Relaxed structures from a DFT study of the gas-phase protolysis PtCl2(CO)2 + N2H4 → Pt(NH2NH)Cl(CO)2 + HCl

They can include metastable forms and fragments. Learned potentials proposed many of the starting structures.

A free molecule (2 C, 1 Cl, 3 H, 2 N, 2 O and 1 Pt atoms, singlet), relaxed in ωB97X-D3(BJ):
11
pbc="F F F"
Pt 0.579 -0.04 -0.69
C 1.065 0.015 -2.569
O 1.382 0.097 -3.652
C -1.191 -0.696 -0.939
O -2.233 -1.096 -1.12
Cl 2.666 0.814 -0.248
N 0.282 -0.111 1.251
H 0.937 0.486 1.745
N -1.056 0.028 1.719
H -1.282 0.999 1.921
H -1.149 -0.498 2.582

The reactants' complex (2 C, 2 Cl, 4 H, 2 N, 2 O and 1 Pt atoms, singlet), relaxed in ωB97X-D3(BJ):
13
pbc="F F F"
Pt -1.249 0.583 -0.402
C -1.924 -0.655 -1.674
O -2.347 -1.405 -2.406
C -0.231 1.655 -1.599
O 0.384 2.313 -2.281
Cl -0.608 2.101 1.207
Cl -2.51 -0.588 1.126
N 0.908 -1 0.574
H 0.369 -1.38 1.349
H 1.312 -1.767 0.051
N 1.964 -0.142 0.997
H 1.546 0.762 1.199
H 2.385 -0.477 1.859
